Relaxed structures from a DFT study of these cases:
- a 2-atom Cu cluster on Si(110), with one H on each top Si atom
- a single Cu adatom on Si(110), with one H on each top Si atom
- a 3-atom Cu cluster on Si(110), with one H on each top Si atom
- a 4-atom Cu cluster on Si(110), with one H on each top Si atom
- a 5-atom Cu cluster on Si(110), with one H on each top Si atom
- a 6-atom Cu cluster on Si(110), with one H on each top Si atom

They can include metastable forms and reference structures, such as a clean host or a free molecule. Learned potentials proposed many of the starting structures, and made any amorphous part.

A slab (Cu6H24Si60), relaxed in r2SCAN+rVV10 with the first 24 atoms held:
90
Lattice="11.531 0 0 0 10.8715 0 0 0 28.6" pbc="T T F"
H 0 0.874 2
H 3.844 0.874 2
H 7.687 0.874 2
H 1.922 3.203 2
H 5.766 3.203 2
H 9.609 3.203 2
H 0 6.31 2
H 3.844 6.31 2
H 7.687 6.31 2
H 1.922 8.639 2
H 5.766 8.639 2
H 9.609 8.639 2
Si 0 0 3.214
Si 3.844 0 3.214
Si 7.687 0 3.214
Si 1.922 4.077 3.214
Si 5.766 4.077 3.214
Si 9.609 4.077 3.214
Si 0 5.436 3.214
Si 3.844 5.436 3.214
Si 7.687 5.436 3.214
Si 1.922 9.513 3.214
Si 5.766 9.513 3.214
Si 9.609 9.513 3.214
Si 0.006 1.356 5.135
Si 3.845 1.361 5.116
Si 7.68 1.363 5.125
Si 1.925 2.719 5.13
Si 5.762 2.723 5.131
Si 9.61 2.708 5.125
Si 0 6.8 5.12
Si 3.844 6.791 5.143
Si 7.687 6.796 5.128
Si 1.923 8.154 5.131
Si 5.764 8.154 5.133
Si 9.608 8.157 5.128
Si 3.844 0.004 7.027
Si 7.676 0.011 7.047
Si 9.613 4.073 7.036
Si 7.691 5.428 7.04
Si 11.527 5.434 7.026
Si 9.599 9.536 7.035
Si 1.92 4.078 7.053
Si 5.765 4.075 7.06
Si 3.846 5.435 7.077
Si 1.934 9.506 7.056
Si 5.76 9.51 7.056
Si 0.008 10.868 7.062
Si 3.842 1.341 8.943
Si 11.509 6.836 8.902
Si 9.592 8.175 8.94
Si -0.001 1.366 8.985
Si 7.697 1.375 8.964
Si 1.925 2.716 8.975
Si 5.754 2.705 8.975
Si 9.613 2.736 8.97
Si 3.859 6.756 9.033
Si 7.693 6.786 8.954
Si 1.932 8.125 8.967
Si 5.776 8.133 8.972
Si 1.843 4.164 10.837
Si 11.483 5.524 10.813
Si 1.982 9.582 10.838
Si 5.769 9.596 10.825
Si 7.724 0.02 10.876
Si 3.868 0.115 10.944
Si 5.777 4.017 10.934
Si 9.607 4.12 10.871
Si 7.662 5.429 10.869
Si 9.607 9.5 10.878
Si 11.526 10.851 10.899
Si 3.848 5.373 10.996
H 3.631 1.625 11.707
H 11.52 6.384 12.037
H 7.753 0.886 12.099
H 11.303 0.927 12.15
H 9.663 3.263 12.096
H 1.226 3.395 12.128
H 7.651 6.305 12.081
H 2.102 8.65 12.124
H 9.6 8.625 12.089
H 6.301 3.122 12.158
H 3.845 6.262 12.196
H 5.743 8.866 12.174
Cu 2.603 2.827 12.619
Cu 4.971 2.379 12.67
Cu 1.253 0.787 12.871
Cu 2.876 9.908 12.983
Cu 5.228 10.745 12.96
Cu 3.433 1.089 13.894

A slab (Cu6H24Si60), relaxed in r2SCAN+rVV10 with the first 24 atoms held:
90
Lattice="11.531 0 0 0 10.8715 0 0 0 28.6" pbc="T T F"
H 0 0.874 2
H 3.844 0.874 2
H 7.687 0.874 2
H 1.922 3.203 2
H 5.766 3.203 2
H 9.609 3.203 2
H 0 6.31 2
H 3.844 6.31 2
H 7.687 6.31 2
H 1.922 8.639 2
H 5.766 8.639 2
H 9.609 8.639 2
Si 0 0 3.214
Si 3.844 0 3.214
Si 7.687 0 3.214
Si 1.922 4.077 3.214
Si 5.766 4.077 3.214
Si 9.609 4.077 3.214
Si 0 5.436 3.214
Si 3.844 5.436 3.214
Si 7.687 5.436 3.214
Si 1.922 9.513 3.214
Si 5.766 9.513 3.214
Si 9.609 9.513 3.214
Si 3.842 1.362 5.121
Si 7.694 1.357 5.138
Si 11.526 1.353 5.139
Si 1.916 2.708 5.122
Si 5.771 2.71 5.123
Si 9.61 2.721 5.144
Si 3.843 6.799 5.117
Si 7.695 6.797 5.131
Si 11.527 6.796 5.123
Si 1.916 8.158 5.136
Si 5.768 8.155 5.123
Si 9.612 8.161 5.127
Si 3.826 0.014 7.04
Si 1.91 4.078 7.025
Si 5.782 4.068 7.038
Si -0.001 5.435 7.036
Si 3.846 5.411 7.007
Si 7.698 5.426 7.046
Si 5.76 9.537 7.025
Si 9.611 9.518 7.048
Si 7.695 0.009 7.072
Si 11.528 0.02 7.084
Si 9.616 4.057 7.092
Si 1.912 9.517 7.064
Si 3.826 1.416 8.932
Si 3.822 6.756 8.915
Si 5.734 8.134 8.901
Si 9.629 8.117 8.931
Si 7.705 1.32 9.042
Si 0.011 1.353 9.047
Si 5.779 2.7 8.954
Si 1.903 2.776 8.977
Si 0.025 6.772 8.958
Si 7.668 6.801 8.953
Si 1.933 8.167 8.992
Si 9.61 2.734 9.07
Si 3.828 0.042 10.813
Si 5.712 9.524 10.785
Si 1.856 4.149 10.902
Si 5.685 4.054 10.867
Si 7.601 5.419 10.858
Si 3.846 5.539 10.932
Si 9.7 9.418 10.87
Si 7.733 10.737 10.945
Si 0.094 10.775 10.935
Si 9.601 4.167 10.981
Si 11.458 5.612 11
Si 2.039 9.415 11.017
Cu 3.852 7.846 11.681
H 5.484 8.561 12.01
H 3.912 0.865 12.06
H 1.892 3.201 12.063
H 5.713 3.161 12.067
H 7.445 6.358 12.129
H 9.748 8.428 12.069
H 0.011 0.742 12.17
H 7.702 0.704 12.181
H 9.568 3.313 12.206
Cu 1.886 6.118 12.243
Cu 11.285 7.515 12.33
Cu 5.75 6.14 12.356
Cu 1.875 8.308 13.061
H 0.299 8.507 13.53
Cu 3.81 6.53 13.663
H 5.381 6.332 13.967
H 2.262 6.813 13.958

A slab (Cu6H24Si60), relaxed in r2SCAN+rVV10 with the first 24 atoms held:
90
Lattice="11.531 0 0 0 10.8715 0 0 0 28.6" pbc="T T F"
H 0 0.874 2
H 3.844 0.874 2
H 7.687 0.874 2
H 1.922 3.203 2
H 5.766 3.203 2
H 9.609 3.203 2
H 0 6.31 2
H 3.844 6.31 2
H 7.687 6.31 2
H 1.922 8.639 2
H 5.766 8.639 2
H 9.609 8.639 2
Si 0 0 3.214
Si 3.844 0 3.214
Si 7.687 0 3.214
Si 1.922 4.077 3.214
Si 5.766 4.077 3.214
Si 9.609 4.077 3.214
Si 0 5.436 3.214
Si 3.844 5.436 3.214
Si 7.687 5.436 3.214
Si 1.922 9.513 3.214
Si 5.766 9.513 3.214
Si 9.609 9.513 3.214
Si 3.846 1.362 5.128
Si 7.686 1.36 5.131
Si 11.528 1.364 5.12
Si 1.922 2.719 5.132
Si 5.766 2.72 5.129
Si 9.606 2.718 5.126
Si -0.001 6.79 5.131
Si 3.846 6.79 5.13
Si 7.688 6.794 5.13
Si 1.923 8.146 5.106
Si 5.766 8.154 5.128
Si 9.608 8.154 5.13
Si 3.844 0.011 7.049
Si 11.529 0.008 7.032
Si 9.606 4.067 7.05
Si 3.844 5.426 7.05
Si 7.687 5.429 7.044
Si 11.529 5.423 7.047
Si 1.922 9.53 6.989
Si 5.764 9.521 7.04
Si 9.607 9.523 7.044
Si 7.685 0.007 7.057
Si 1.923 4.062 7.066
Si 5.767 4.067 7.055
Si -0.001 6.807 8.946
Si 5.766 8.145 8.943
Si 1.913 8.173 8.877
Si 0 1.336 8.969
Si 3.848 1.328 9.002
Si 7.688 1.357 8.99
Si 1.924 2.698 8.993
Si 5.754 2.71 8.98
Si 9.617 2.709 8.971
Si 3.832 6.807 8.951
Si 7.688 6.786 8.964
Si 9.604 8.156 8.958
Si 1.913 9.466 10.828
Si 1.913 4.141 10.86
Si 5.754 4.095 10.88
Si 9.617 4.088 10.875
Si 7.687 5.423 10.877
Si 3.845 5.463 10.877
Si 11.517 5.465 10.87
Si 5.783 9.512 10.856
Si 9.613 9.527 10.876
Si 0.017 10.854 10.933
Si 7.692 10.865 10.92
Si 3.834 10.819 10.976
H 1.929 8.177 11.745
H 0.135 1.015 12.044
H 3.708 1.13 12.03
H 7.672 0.844 12.145
H 5.738 3.235 12.102
H 9.636 3.224 12.094
H 3.851 6.346 12.091
H 7.693 6.304 12.084
H 11.512 6.343 12.085
H 5.798 8.557 12.113
H 9.621 8.603 12.147
H 1.902 3.298 12.16
Cu 4.326 9.128 12.778
Cu 11.09 9.207 12.828
Cu 1.94 9.016 13.2
Cu 3.099 0.227 13.316
Cu 1.748 2.145 13.413
Cu 0.791 0.061 13.91

A slab (Cu6H24Si60), relaxed in r2SCAN+rVV10 with the first 24 atoms held:
90
Lattice="11.531 0 0 0 10.8715 0 0 0 28.6" pbc="T T F"
H 0 0.874 2
H 3.844 0.874 2
H 7.687 0.874 2
H 1.922 3.203 2
H 5.766 3.203 2
H 9.609 3.203 2
H 0 6.31 2
H 3.844 6.31 2
H 7.687 6.31 2
H 1.922 8.639 2
H 5.766 8.639 2
H 9.609 8.639 2
Si 0 0 3.214
Si 3.844 0 3.214
Si 7.687 0 3.214
Si 1.922 4.077 3.214
Si 5.766 4.077 3.214
Si 9.609 4.077 3.214
Si 0 5.436 3.214
Si 3.844 5.436 3.214
Si 7.687 5.436 3.214
Si 1.922 9.513 3.214
Si 5.766 9.513 3.214
Si 9.609 9.513 3.214
Si 0.002 1.356 5.136
Si 3.846 1.36 5.135
Si 7.682 1.354 5.129
Si 1.923 2.717 5.138
Si 5.768 2.712 5.125
Si 9.605 2.702 5.12
Si 3.85 6.793 5.132
Si 7.688 6.798 5.134
Si 11.526 6.799 5.117
Si 1.925 8.15 5.102
Si 5.765 8.164 5.141
Si 9.608 8.165 5.14
Si 9.603 4.041 7.043
Si 3.862 5.405 7.037
Si 7.696 5.419 7.042
Si 11.51 5.404 7.003
Si 1.929 9.536 6.981
Si 0.009 0.024 7.081
Si 3.838 0.033 7.082
Si 7.68 0.02 7.068
Si 1.922 4.074 7.066
Si 5.778 4.051 7.054
Si 5.758 9.53 7.069
Si 9.605 9.547 7.057
Si 1.925 8.063 8.777
Si 11.493 6.812 8.857
Si 0.021 1.375 9.032
Si 3.822 1.399 9.025
Si 7.691 1.363 9.009
Si 5.765 2.729 9.011
Si 9.619 2.723 9.001
Si 1.908 2.771 9.038
Si 3.855 6.751 8.951
Si 7.7 6.781 8.957
Si 5.772 8.113 8.956
Si 9.598 8.173 8.96
Si 1.909 9.44 10.587
Si 11.517 5.546 10.792
Si 5.759 9.54 10.81
Si 9.695 9.583 10.845
Si 5.765 4.109 10.917
Si 9.634 4.141 10.878
Si 1.884 4.185 10.946
Si 7.69 5.449 10.885
Si 3.846 5.466 10.929
Si 3.773 10.816 10.869
Si 7.711 10.846 10.925
Si 0.121 0.054 10.989
H 1.94 8.402 11.776
H 11.49 6.446 11.992
H 5.804 3.237 12.128
H 9.69 3.295 12.11
H 3.883 6.398 12.101
H 7.697 6.357 12.075
H 7.675 0.828 12.15
H 0.921 3.658 12.22
H 5.695 8.674 12.169
H 9.749 8.689 12.178
Cu 4.354 9.538 12.747
Cu 1.981 2.738 12.781
Cu 11.157 9.473 12.765
Cu 3.296 0.797 12.968
H 3.515 2.432 13.036
Cu 1.992 9.633 13.016
Cu 0.678 0.746 13.141
H 0.933 2.154 13.88

A slab (Cu6H24Si60), relaxed in PBEsol with the first 24 atoms held:
90
Lattice="11.531 0 0 0 10.8715 0 0 0 28.6" pbc="T T F"
H 0 0.874 2
H 3.844 0.874 2
H 7.687 0.874 2
H 1.922 3.203 2
H 5.766 3.203 2
H 9.609 3.203 2
H 0 6.31 2
H 3.844 6.31 2
H 7.687 6.31 2
H 1.922 8.639 2
H 5.766 8.639 2
H 9.609 8.639 2
Si 0 0 3.214
Si 3.844 0 3.214
Si 7.687 0 3.214
Si 1.922 4.077 3.214
Si 5.766 4.077 3.214
Si 9.609 4.077 3.214
Si 0 5.436 3.214
Si 3.844 5.436 3.214
Si 7.687 5.436 3.214
Si 1.922 9.513 3.214
Si 5.766 9.513 3.214
Si 9.609 9.513 3.214
Si 0.008 1.362 5.125
Si 3.843 1.363 5.112
Si 7.68 1.355 5.131
Si 1.924 2.722 5.128
Si 5.765 2.718 5.124
Si 9.607 2.706 5.12
Si 3.844 6.791 5.14
Si 7.689 6.8 5.119
Si 11.529 6.797 5.123
Si 1.923 8.152 5.125
Si 5.764 8.155 5.132
Si 9.61 8.159 5.127
Si 0.014 0.014 7.048
Si 3.844 0.007 7.019
Si 5.771 4.078 7.041
Si 9.605 4.063 7.032
Si 7.695 5.432 7.023
Si 11.52 5.425 7.028
Si 1.929 9.513 7.039
Si 9.62 9.544 7.029
Si 1.917 4.079 7.05
Si 3.843 5.429 7.067
Si 5.753 9.507 7.057
Si 7.677 10.869 7.056
Si 3.842 1.358 8.925
Si 7.713 6.845 8.893
Si 11.513 6.793 8.931
Si 1.91 8.115 8.93
Si 9.623 8.192 8.936
Si 0 1.365 8.977
Si 7.687 1.362 8.979
Si 1.928 2.716 8.966
Si 5.766 2.717 8.958
Si 9.611 2.725 8.968
Si 3.829 6.747 9.019
Si 5.75 8.121 8.967
Si 5.857 4.178 10.803
Si 0.022 5.445 10.842
Si 7.75 5.53 10.801
Si 1.947 9.559 10.781
Si 5.678 9.598 10.825
Si 3.797 0.146 10.915
Si 1.902 4.036 10.917
Si 9.62 4.122 10.855
Si 9.611 9.51 10.883
Si 7.679 10.849 10.893
Si 11.524 10.867 10.887
Si 3.844 5.371 10.986
H 3.982 1.74 11.694
H 7.707 6.388 12.039
H 0.019 0.853 12.142
H 9.57 3.269 12.098
H 6.449 3.384 12.121
H 0.024 6.325 12.066
H 9.606 8.615 12.094
H 2.002 8.79 12.112
H 7.855 0.935 12.169
H 1.278 3.157 12.155
H 3.858 6.271 12.191
H 5.516 8.692 12.155
Cu 5.015 2.887 12.546
Cu 2.642 2.472 12.592
Cu 6.313 0.807 12.733
Cu 2.31 0.025 12.829
Cu 4.663 9.948 12.919
Cu 4.158 1.147 13.818

A slab (Cu6H24Si60), relaxed in rev-vdW-DF2 with the first 24 atoms held:
90
Lattice="11.531 0 0 0 10.8715 0 0 0 28.6" pbc="T T F"
H 0 0.874 2
H 3.844 0.874 2
H 7.687 0.874 2
H 1.922 3.203 2
H 5.766 3.203 2
H 9.609 3.203 2
H 0 6.31 2
H 3.844 6.31 2
H 7.687 6.31 2
H 1.922 8.639 2
H 5.766 8.639 2
H 9.609 8.639 2
Si 0 0 3.214
Si 3.844 0 3.214
Si 7.687 0 3.214
Si 1.922 4.077 3.214
Si 5.766 4.077 3.214
Si 9.609 4.077 3.214
Si 0 5.436 3.214
Si 3.844 5.436 3.214
Si 7.687 5.436 3.214
Si 1.922 9.513 3.214
Si 5.766 9.513 3.214
Si 9.609 9.513 3.214
Si 0.007 1.362 5.137
Si 3.844 1.361 5.127
Si 7.681 1.354 5.147
Si 1.926 2.727 5.144
Si 5.764 2.723 5.139
Si 9.608 2.714 5.138
Si 0 6.79 5.139
Si 7.687 6.794 5.134
Si 1.923 8.153 5.137
Si 5.764 8.156 5.145
Si 9.61 8.159 5.139
Si 3.844 6.787 5.154
Si 3.842 0.008 7.046
Si 0.013 0.015 7.068
Si 7.679 0 7.085
Si 1.923 4.071 7.087
Si 5.765 4.071 7.075
Si 9.607 4.066 7.066
Si 3.843 5.437 7.101
Si 7.689 5.432 7.053
Si 11.53 5.428 7.063
Si 1.928 9.51 7.06
Si 5.752 9.507 7.08
Si 9.62 9.538 7.052
Si 7.706 6.842 8.934
Si 3.838 1.322 8.988
Si 7.69 1.357 9.024
Si 11.528 1.355 9.012
Si 1.931 2.704 9.016
Si 5.756 2.705 9.004
Si 9.611 2.729 9.012
Si 0.002 6.798 8.976
Si 5.751 8.142 9.012
Si 1.915 8.161 8.99
Si 9.627 8.179 8.962
Si 3.824 6.763 9.062
Si 9.615 4.124 10.915
Si 5.844 4.161 10.863
Si 0.019 5.454 10.905
Si 7.736 5.53 10.853
Si 9.615 9.479 10.922
Si 1.927 9.557 10.912
Si 5.708 9.578 10.92
Si 11.504 10.869 10.942
Si 3.811 0.098 11.013
Si 1.9 4.037 10.971
Si 3.841 5.382 11.038
Si 7.702 10.841 10.951
H 4.015 1.564 11.778
H 6.476 3.357 12.123
H 0.029 6.339 12.123
H 7.69 6.397 12.084
H 1.942 8.64 12.12
H 9.612 8.579 12.126
H 7.924 0.92 12.198
H 11.444 0.892 12.154
H 1.396 3.138 12.197
H 9.568 3.263 12.151
H 3.854 6.278 12.245
H 5.6 8.663 12.212
Cu 5.096 2.825 12.705
Cu 2.727 2.462 12.867
Cu 6.472 0.792 13.07
Cu 4.783 9.937 13.144
Cu 2.461 10.861 13.179
Cu 4.301 1.157 14.124
